Relaxed point defects in Mg2Al2Te2Se3 (P-3m1)

Each is one defect in a periodic cell, named by the atoms that it adds and removes. Nearby atoms may have rearranged, and its site needn't be the most stable one. Unless it was free, the lattice is the bulk crystal's, which may come from another functional.

Al in place of one Se atom (Al15Mg14Se20Te14, charge -3), relaxed in r2SCAN+rVV10:
63
Lattice="8.0758 6.9938 0 -2.0189 10.4907 0 0 0 16.5649" pbc="T T T"
Se 2 3.396 0.006
Se 2.062 10.428 0.04
Se 6.083 10.395 0.008
Se 4.024 13.861 0.042
Se 4.003 6.936 0.05
Se 0.007 6.953 0.087
Se 6.046 17.378 0.085
Mg -0.01 2.206 1.524
Mg 1.979 5.74 1.514
Mg 6.055 5.697 1.522
Mg 0.004 9.205 1.532
Mg 4.024 9.227 1.526
Mg 2.048 12.697 1.517
Mg 6.08 12.719 1.489
Se 0.001 4.546 2.919
Se 4.016 4.559 2.901
Se 6.039 8.05 2.924
Se 0.016 11.55 2.92
Se 4.066 11.55 2.911
Se 6.043 15.044 2.938
Se 2.017 8.065 2.954
Al 0.024 4.598 5.212
Al 4.049 4.592 5.198
Al 2.017 8.087 5.245
Al 6.047 8.08 5.218
Al 0.018 11.568 5.214
Al 4.048 11.573 5.198
Al 6.052 15.082 5.223
Te 0.001 2.26 6.464
Te 2.036 5.753 6.503
Te 6.048 5.756 6.502
Te -0.014 9.252 6.514
Te 4.034 9.267 6.496
Te 6.058 12.742 6.474
Te 2.032 12.758 6.467
Te 5.979 8.318 9.839
Te -0.04 5.085 9.933
Te 0.125 11.807 9.853
Te 4.113 4.909 10.189
Te 1.941 8.4 10.18
Te 4.089 11.897 10.171
Te 6.051 15.6 10.416
Al 0.001 2.631 10.943
Al 4.025 9.441 11.237
Al 2.067 6.035 11.257
Al 1.973 13.07 11.259
Al 6.082 13.17 11.379
Al 6.693 6.916 12.042
Al -0.677 10.461 12.044
Al -0.027 1.772 13.246
Se 1.944 5.613 13.602
Se 4.041 9.182 13.593
Se 2.033 12.591 13.576
Se 0.112 9.021 13.734
Se 6.126 12.678 13.674
Se 5.946 5.479 13.771
Mg -0.008 4.17 14.749
Mg 3.908 4.377 14.877
Mg 2.092 7.908 14.934
Mg 6.009 7.896 14.936
Mg 0.016 11.392 14.932
Mg 4.066 11.5 14.893
Mg 6.095 15.026 14.986

Al in place of one Se atom (Al15Mg14Se20Te14, charge +2, atomic moments summing to 0.3 μB), loosely relaxed in r2SCAN+rVV10:
63
Lattice="8.0758 6.9938 0 -2.0189 10.4907 0 0 0 16.5649" pbc="T T T"
Se 0.004 7.112 0.032
Se 2.093 10.477 0.031
Se 3.999 14.061 0.004
Se 4.004 6.972 0.053
Mg -0.005 2.477 1.581
Mg 2.042 12.795 1.648
Mg 6.025 12.887 1.619
Mg 5.876 5.728 1.721
Mg 1.985 5.844 1.67
Mg 0.183 9.26 1.73
Mg 4.089 9.357 1.669
Se 6.125 8.133 2.828
Se -0.046 11.643 2.823
Se 6.058 15.241 2.849
Se -0.041 4.735 2.932
Se 4.063 11.677 2.926
Se 3.926 4.593 2.976
Se 2.133 8.135 2.995
Al 0.006 4.689 5.247
Al 6.082 8.167 5.161
Al 0 11.662 5.155
Al 4.054 11.669 5.242
Al 6.062 15.17 5.179
Al 4.015 4.655 5.29
Al 2.046 8.156 5.308
Te 0.01 2.335 6.424
Te 6.059 5.848 6.431
Te -0.013 9.354 6.439
Te 2.004 5.828 6.542
Te 4.09 9.337 6.47
Te 1.998 12.795 6.466
Te 6.057 12.861 6.465
Te 6.064 15.059 9.983
Te 4.023 4.656 10.055
Te 2.017 8.115 10.059
Te 6.093 8.198 10.058
Te 4.031 11.631 10.09
Te -0.021 11.697 10.057
Te 0.006 4.512 10.237
Al 6.098 5.84 11.15
Al -0.049 9.349 11.163
Al 1.991 5.8 11.327
Al 4.037 9.277 11.28
Al 2 12.814 11.284
Al 6.074 12.776 11.311
Al -0.003 2.104 11.693
Al 0.008 0.184 13.414
Se 6.039 5.836 13.52
Se 0.027 9.316 13.531
Se 3.984 9.344 13.613
Se 6.086 12.785 13.639
Se 2.032 12.915 13.617
Se 2.008 5.838 13.656
Mg 4.036 11.691 14.929
Mg 2.066 8.125 15.043
Mg 3.967 4.687 15.057
Mg 0.014 4.851 15.107
Mg 6.033 14.994 15.068
Mg 5.741 8.284 15.194
Mg 0.329 11.755 15.195
Se 0.006 0.234 16
Se 1.958 3.549 16.531
Se 6.101 10.562 16.513

Al in place of one Se atom (Al15Mg14Se20Te14, charge +4, atomic moments summing to 0.4 μB), loosely relaxed in r2SCAN+rVV10:
63
Lattice="8.0758 6.9938 0 -2.0189 10.4907 0 0 0 16.5649" pbc="T T T"
Se 6.104 10.442 0.033
Se 1.99 10.482 0.042
Se 4.058 14.057 0.039
Se 1.952 3.415 0.062
Se 4.099 6.958 0.069
Se -0.024 7.081 0.068
Mg 4.15 9.35 1.724
Mg 1.985 12.699 1.729
Mg 5.989 12.895 1.727
Mg 2.028 5.834 1.764
Mg 0.002 2.583 1.888
Mg 5.836 5.669 1.897
Mg 0.235 9.179 1.901
Se 6.15 8.101 2.898
Se -0.081 11.579 2.907
Se 6.057 15.234 2.921
Se 3.893 4.506 3.038
Se -0.039 4.842 3.038
Se 2.223 8.108 3.047
Se 4.048 11.654 2.972
Al 6.084 8.135 5.239
Al -0.001 11.627 5.246
Al 4.053 11.644 5.296
Al 6.068 15.149 5.259
Al 4.018 4.622 5.361
Al 0.008 4.685 5.361
Al 2.066 8.134 5.37
Te 0.008 2.312 6.494
Te 6.062 5.818 6.499
Te 0.002 9.315 6.508
Te 4.097 9.32 6.528
Te 2.003 12.764 6.53
Te 6.038 12.844 6.538
Te 2.027 5.817 6.612
Te 4.022 11.667 10.022
Te 0.014 4.677 10.084
Te 3.999 4.705 10.098
Te 1.982 8.14 10.097
Te 5.998 8.201 10.073
Te 0.035 11.681 10.08
Te 6.025 15.119 10.091
Al -0.015 2.338 11.236
Al 6.027 5.858 11.254
Al -0.031 9.336 11.253
Al 3.964 9.369 11.29
Al 6.032 12.773 11.297
Al 2.052 12.866 11.299
Al 1.988 5.84 11.399
Al 8.064 7.024 12.99
Se 3.737 9.409 13.606
Se 6.118 12.55 13.612
Se 2.243 13.038 13.613
Se 0.001 2.298 13.663
Se 2.006 5.823 13.723
Se 6.095 5.908 13.686
Se -0.076 9.368 13.69
Mg 5.634 8.423 14.951
Mg 0.448 11.874 14.958
Mg 6.032 14.683 14.963
Mg 4.042 11.655 15.069
Mg 3.913 4.66 15.215
Mg 0.053 4.755 15.204
Mg 2.071 8.053 15.207

Al in place of one Se atom (Al15Mg14Se20Te14, charge -2, atomic moments summing to 0.3 μB), loosely relaxed in r2SCAN+rVV10:
63
Lattice="8.0758 6.9938 0 -2.0189 10.4907 0 0 0 16.5649" pbc="T T T"
Se 3.996 6.901 0.035
Se 2.071 10.414 0.023
Se 4.028 13.865 0.008
Se 0.008 6.931 0.064
Se 6.047 17.372 0.13
Mg 1.98 5.735 1.542
Mg 2.058 12.685 1.538
Mg 6.08 12.723 1.511
Mg -0.009 2.208 1.586
Mg 6.051 5.685 1.566
Mg 0.01 9.188 1.571
Mg 4.022 9.215 1.554
Se -0.002 4.548 2.93
Se 4.014 4.541 2.898
Se 6.032 8.045 2.941
Se 0.025 11.547 2.933
Se 4.075 11.546 2.915
Se 6.048 15.033 2.948
Se 2.022 8.056 2.956
Al 0.02 4.608 5.228
Al 4.05 4.594 5.199
Al 6.039 8.084 5.239
Al 0.026 11.569 5.23
Al 4.052 11.582 5.209
Al 6.058 15.085 5.24
Al 2.015 8.088 5.251
Te 0.004 2.265 6.453
Te 2.043 5.758 6.496
Te 6.046 5.752 6.495
Te -0.006 9.251 6.513
Te 4.018 9.274 6.493
Te 2.038 12.768 6.464
Te 6.052 12.754 6.481
Te 5.964 8.35 9.825
Te 0.006 5.09 9.866
Te 0.111 11.868 9.852
Te 4.071 11.865 10.151
Te 6.052 15.46 10.238
Te 4.157 4.965 10.264
Te 1.906 8.44 10.256
Al -0.018 2.682 10.892
Al 2.05 6.054 11.278
Al 4.025 9.44 11.268
Al 1.981 13.085 11.277
Al 6.093 13.075 11.337
Al 6.669 6.676 11.797
Al -0.677 10.221 11.816
Al -0.031 1.689 13.14
Se 1.915 5.627 13.608
Se 4.137 9.184 13.608
Se 1.95 12.655 13.591
Se 6.12 12.687 13.643
Se 6.009 5.614 13.79
Se 0.073 9.14 13.764
Mg -0.021 4.246 14.836
Mg 3.934 4.461 14.901
Mg 2.104 7.949 14.91
Mg 4.022 11.536 14.877
Mg 6.095 15.028 15.007
Mg 6.074 7.955 15.091
Mg -0.022 11.452 15.075
Se 1.982 3.375 16.555
Se 6.088 10.375 16.558

Al in place of one Te atom (Al15Mg14Se21Te13, charge +1), loosely relaxed in r2SCAN+rVV10:
63
Lattice="8.0758 6.9938 0 -2.0189 10.4907 0 0 0 16.5649" pbc="T T T"
Se 2.087 3.518 0.035
Se -1.983 10.436 0.034
Se 2.053 10.456 0.015
Se 6.009 10.511 0.01
Se 4.067 13.966 0.027
Se 0.02 6.898 0.09
Se 4.138 7.012 0.089
Mg -0.013 2.351 1.018
Mg 6.151 5.747 1.611
Mg 2.136 5.803 1.608
Mg 0.056 9.211 1.563
Mg 4.054 9.341 1.595
Mg 2.138 12.847 1.572
Mg 6.035 12.765 1.608
Se 0.203 11.559 2.898
Se 4.12 4.675 2.996
Se 2.07 8.095 2.985
Se 4.057 11.601 3.03
Se 6.123 15.088 2.988
Se 0.055 4.469 3.082
Se 6.266 8.2 3.088
Al 0.269 2.174 3.875
Al 3.952 4.869 5.306
Al 1.81 8.053 5.29
Al -0.007 11.738 5.341
Al 3.846 11.717 5.347
Al 5.907 15.302 5.29
Al -0.535 4.27 5.461
Al 6.104 8.823 5.472
Te 1.689 5.659 6.475
Te 6.008 6.208 6.469
Te -0.104 9.401 6.545
Te 3.753 9.361 6.579
Te 1.922 13.02 6.587
Te 5.822 12.957 6.585
Te 0.028 4.639 10.147
Te 4.06 4.671 10.109
Te 2.029 8.144 10.113
Te 6.089 8.175 10.125
Te 0.004 11.645 10.15
Te 4.049 11.651 10.11
Te 6.078 15.15 10.112
Al 0.012 2.327 11.422
Al 2.045 5.833 11.383
Al 6.075 5.83 11.353
Al 0.014 9.304 11.386
Al 4.042 9.321 11.35
Al 2.034 12.828 11.357
Al 6.064 12.821 11.353
Se 0.037 2.319 13.732
Se 2.085 5.84 13.694
Se 6.108 5.801 13.662
Se 0.035 9.268 13.694
Se 4.058 9.308 13.653
Se 2.043 12.829 13.664
Se 6.072 12.797 13.66
Mg 0.047 4.709 14.95
Mg 4.106 4.665 14.994
Mg 6.041 8.116 14.954
Mg 2.08 8.155 15.038
Mg 0.082 11.596 14.968
Mg 4.032 11.635 14.956
Mg 6.092 15.095 14.99

Al in place of one Te atom (Al15Mg14Se21Te13, charge +3), loosely relaxed in r2SCAN+rVV10:
63
Lattice="8.0758 6.9938 0 -2.0189 10.4907 0 0 0 16.5649" pbc="T T T"
Se 2.094 3.438 0.008
Se 4.015 13.929 0.009
Se 6.011 17.381 0.035
Se -0.003 6.878 0.149
Se 4.034 7.047 0.161
Se 1.907 10.394 0.181
Mg 0.017 2.261 0.981
Mg 4.097 9.398 1.373
Mg 2.078 5.715 1.457
Mg 6.03 5.733 1.535
Mg -0.139 9.193 1.54
Mg 5.911 12.76 1.546
Mg 2.051 12.857 1.563
Se -0.048 4.442 2.953
Se 4.023 4.692 2.99
Se 6.109 8.18 3.039
Se 3.919 11.531 2.967
Se -0.052 11.647 3.047
Se 5.955 15.092 3.011
Se 1.515 7.805 3.433
Al 0.018 2.315 4.07
Al 0.351 6.001 4.649
Al 4.157 11.774 5.25
Al 4.076 4.788 5.296
Al 6.059 15.281 5.323
Al 6.109 8.169 5.4
Al 0.101 11.691 5.399
Al 2.104 8.255 5.686
Te 6.316 12.875 6.358
Te 6.098 5.909 6.644
Te 2.102 12.949 6.562
Te 2.044 5.782 6.68
Te -0.054 9.467 6.73
Te 4.22 9.491 6.654
Te 0.008 4.625 10.14
Te 4.026 4.646 10.146
Te 2.019 8.141 10.146
Te -0.022 11.637 10.145
Te 4.045 11.632 10.113
Te 6.052 15.128 10.125
Te 6.058 8.162 10.174
Al 2.015 12.79 11.341
Al 6.057 12.802 11.345
Al -0.002 2.32 11.414
Al 2.006 5.814 11.396
Al 6.046 5.809 11.364
Al -0.015 9.299 11.381
Al 4.017 9.322 11.397
Se 0.002 2.296 13.728
Se 2.059 5.829 13.715
Se 6.04 5.786 13.68
Se -0.017 9.242 13.698
Se 3.979 9.309 13.714
Se 2.012 12.752 13.655
Se 6.069 12.797 13.658
Mg 4.056 4.57 14.899
Mg 0.023 4.685 14.901
Mg 5.994 8.114 14.896
Mg 0.033 11.56 14.912
Mg 4.046 11.662 14.899
Mg 6.027 15.091 14.941
Mg 1.987 8.136 15.047
Se 6.049 10.493 16.554

Al in place of one Te atom (Al15Mg14Se21Te13, charge -1), relaxed in r2SCAN+rVV10:
63
Lattice="8.0758 6.9938 0 -2.0189 10.4907 0 0 0 16.5649" pbc="T T T"
Mg 2.017 5.825 1.584
Mg 6.043 5.827 1.586
Mg 0.001 9.328 1.584
Mg 4.042 9.325 1.585
Mg 2.025 12.807 1.59
Mg 6.069 12.83 1.59
Mg 0.003 2.327 1.661
Se 4.028 4.637 2.911
Se 0.008 4.715 2.896
Se 6.005 8.128 2.891
Se 2.021 8.159 2.907
Se 0.053 11.621 2.904
Se 4.065 11.658 2.915
Se 6.047 15.171 2.908
Al 4.02 4.596 5.223
Al 2.026 8.153 5.219
Al 4.114 11.66 5.229
Al 6.025 15.205 5.22
Al 0.03 4.703 5.258
Al 6.015 8.148 5.252
Al 0.035 11.619 5.267
Al 0 2.33 5.894
Te 5.995 5.804 6.458
Te 2.073 5.857 6.474
Te 0.002 9.263 6.471
Te 3.991 9.348 6.472
Te 2.077 12.776 6.47
Te 6.071 12.895 6.461
Te -0.003 4.653 10.066
Te 4.041 4.664 10.084
Te 2.016 8.163 10.084
Te 6.062 8.165 10.066
Te -0.007 11.665 10.069
Te 4.034 11.657 10.075
Te 6.056 15.152 10.083
Al -0.009 2.335 11.347
Al 2.009 5.83 11.339
Al 6.054 5.836 11.343
Al -0.009 9.335 11.34
Al 4.033 9.33 11.34
Al 2.011 12.827 11.342
Al 6.048 12.822 11.341
Se -0.003 2.335 13.639
Se 2.01 5.826 13.633
Se 6.052 5.833 13.638
Se -0.001 9.338 13.634
Se 4.043 9.325 13.634
Se 2.02 12.823 13.637
Se 6.06 12.83 13.636
Mg -0.003 4.66 15.022
Mg 4.029 4.66 15.013
Mg 2.017 8.16 15.001
Mg 6.059 8.163 15.022
Mg -0.003 11.664 15.021
Mg 4.046 11.656 15.012
Mg 6.056 15.165 15.013
Se -0.001 0.008 16.548
Se 2.015 3.49 16.548
Se -0.004 7.014 16.535
Se 4.02 6.98 16.534
Se 2.039 10.486 16.535
Se 6.062 10.491 16.549
Se 4.038 13.987 16.549

Al in place of one Te atom (Al15Mg14Se21Te13, charge -3), loosely relaxed in r2SCAN+rVV10:
63
Lattice="8.0758 6.9938 0 -2.0189 10.4907 0 0 0 16.5649" pbc="T T T"
Mg -0.008 9.362 1.648
Mg 1.994 12.814 1.648
Mg 0.001 2.334 1.67
Mg 1.995 5.802 1.652
Mg 6.063 5.864 1.653
Mg 4.075 9.321 1.65
Mg 6.083 12.803 1.653
Se 0.002 4.647 2.925
Se 4.045 4.66 2.9
Se 2.023 8.161 2.875
Se 6.072 8.169 2.925
Se -0.008 11.666 2.92
Se 4.037 11.664 2.903
Se 6.057 15.153 2.897
Al 2.036 8.156 5.22
Al 6.059 15.156 5.249
Al 1.567 1.422 5.289
Al 0.029 4.13 5.297
Al 4.042 4.64 5.252
Al 6.524 8.409 5.299
Al 4.048 11.661 5.255
Te 1.989 5.814 6.376
Te 6.04 5.871 6.381
Te 4.075 9.307 6.38
Te 0.012 9.36 6.372
Te 1.971 12.776 6.386
Te 6.106 12.812 6.374
Al 0.008 2.323 7.031
Te -0.006 4.679 10.028
Te 6.037 8.143 10.027
Te 2.019 8.16 10.044
Te 0.015 11.647 10.027
Te 4.033 4.656 10.056
Te 4.047 11.657 10.053
Te 6.057 15.161 10.054
Al -0.01 2.331 11.269
Al 1.999 5.832 11.314
Al 6.041 5.832 11.318
Al 0.003 9.34 11.321
Al 4.035 9.319 11.318
Al 2.013 12.81 11.318
Al 6.06 12.834 11.321
Se 0 2.337 13.573
Se 2.019 5.84 13.613
Se 6.055 5.832 13.616
Se 0.002 9.328 13.619
Se 4.035 9.331 13.617
Se 2.019 12.829 13.617
Se 6.054 12.83 13.619
Mg 0 4.663 15.01
Mg 4.04 4.668 15.026
Mg 2.02 8.165 15.031
Mg 6.062 8.166 15.01
Mg -0.004 11.663 15.011
Mg 4.035 11.665 15.028
Mg 6.054 15.155 15.029
Se 2.025 3.503 16.502
Se 0.002 6.989 16.53
Se 4.045 6.994 16.53
Se -2.017 10.485 16.502
Se 2.019 10.496 16.53
Se 6.052 10.495 16.504
Se 4.038 13.988 16.531

Al in place of one Te atom (Al15Mg14Se21Te13, charge +2, atomic moments summing to 0.4 μB), loosely relaxed in r2SCAN+rVV10:
63
Lattice="8.0758 6.9938 0 -2.0189 10.4907 0 0 0 16.5649" pbc="T T T"
Se 2.028 3.393 0.022
Se 3.994 13.917 0.018
Se 3.987 6.974 0.09
Se -0.02 6.866 0.153
Se 1.946 10.356 0.164
Mg -0.022 2.178 1.196
Mg 4.139 9.331 1.39
Mg 2.055 5.681 1.462
Mg 5.9 12.738 1.537
Mg 5.996 5.736 1.564
Mg -0.14 9.21 1.568
Mg 1.989 12.793 1.59
Se 6.047 8.124 2.896
Se -0.063 4.421 2.995
Se 3.988 4.642 2.984
Se 3.931 11.517 2.951
Se -0.092 11.608 3.042
Se 5.944 15.079 2.99
Se 1.535 7.814 3.405
Al 0.104 2.427 4.372
Al 0.373 6.028 4.633
Al 4.224 11.801 5.225
Al 4.118 4.819 5.287
Al 6.081 8.29 5.255
Al 6.078 15.371 5.293
Al 0.213 11.872 5.411
Al 2.086 8.296 5.668
Te 6.352 12.955 6.327
Te 2.068 5.799 6.649
Te 6.107 6.023 6.557
Te 4.194 9.518 6.601
Te 2.275 13.005 6.569
Te -0.026 9.562 6.669
Te -0.006 4.626 10.12
Te 4.023 4.637 10.149
Te 2.016 8.135 10.142
Te -0.01 11.634 10.142
Te 4.039 11.63 10.135
Te 6.049 15.124 10.121
Te 6.046 8.146 10.153
Al -0.01 2.312 11.383
Al 1.995 5.802 11.386
Al 6.044 5.803 11.366
Al -0.018 9.295 11.381
Al 4.019 9.31 11.396
Al 2.009 12.789 11.372
Al 6.054 12.801 11.361
Se 0 2.28 13.69
Se 2.021 5.796 13.7
Se 6.03 5.767 13.677
Se -0.02 9.23 13.695
Se 3.992 9.284 13.708
Se 1.995 12.747 13.683
Se 6.059 12.771 13.671
Mg 0.008 4.63 14.948
Mg 4.028 4.586 14.95
Mg 6.028 8.102 14.91
Mg 4.024 11.63 14.943
Mg 1.988 8.108 15.038
Mg -0.005 11.548 14.951
Mg 6.017 15.067 14.964
Se 6.068 10.462 16.54
Se 6.022 17.369 16.562

Al in place of one Te atom (Al15Mg14Se21Te13, charge -2, atomic moments summing to 0.4 μB), loosely relaxed in r2SCAN+rVV10:
63
Lattice="8.0758 6.9938 0 -2.0189 10.4907 0 0 0 16.5649" pbc="T T T"
Mg 0.017 2.323 1.611
Mg 2.019 5.801 1.613
Mg 6.077 5.851 1.628
Mg 0.002 9.344 1.628
Mg 4.067 9.32 1.614
Mg 2.006 12.823 1.623
Mg 6.062 12.794 1.613
Se -0.001 4.637 2.881
Se 4.064 4.674 2.907
Se 2.024 8.14 2.882
Se 6.076 8.184 2.914
Se 4.028 11.649 2.905
Se 0.015 11.666 2.913
Se 6.065 15.137 2.898
Al -0.063 4.053 5.181
Al 4.076 4.723 5.243
Al 1.976 8.099 5.209
Al 6.366 8.552 5.247
Al 4.023 11.653 5.239
Al 6.075 15.156 5.234
Al -0.275 11.972 5.261
Te 1.914 5.714 6.365
Te 6.106 5.973 6.37
Te 3.999 9.291 6.399
Te 0.012 9.402 6.369
Te 6.109 12.768 6.368
Te 2.045 12.866 6.425
Al 0.027 2.234 7.038
Te -0.003 4.676 10.07
Te 4.035 4.661 10.068
Te 6.034 8.148 10.071
Te 2.011 8.159 10.056
Te 0.012 11.648 10.074
Te 4.038 11.652 10.059
Te 6.055 15.16 10.061
Al -0.014 2.332 11.313
Al 2.01 5.837 11.335
Al 6.044 5.827 11.338
Al -0.004 9.325 11.337
Al 4.021 9.325 11.333
Al 2.02 12.821 11.334
Al 6.046 12.834 11.329
Se 0.003 2.335 13.612
Se 2.022 5.837 13.631
Se 6.06 5.83 13.635
Se 0 9.324 13.634
Se 4.032 9.327 13.629
Se 2.022 12.827 13.631
Se 6.056 12.829 13.625
Mg -0.001 4.668 15.01
Mg 4.045 4.666 15.019
Mg 2.02 8.162 15.026
Mg 6.057 8.165 15.009
Mg 0.006 11.657 15.012
Mg 4.038 11.66 15.016
Mg 6.057 15.149 15.024
Se 2.039 3.505 16.52
Se 0.002 6.981 16.54
Se 4.055 6.996 16.541
Se -2.012 10.483 16.529
Se 2.018 10.487 16.541
Se 6.043 10.496 16.51
Se 4.041 13.984 16.545
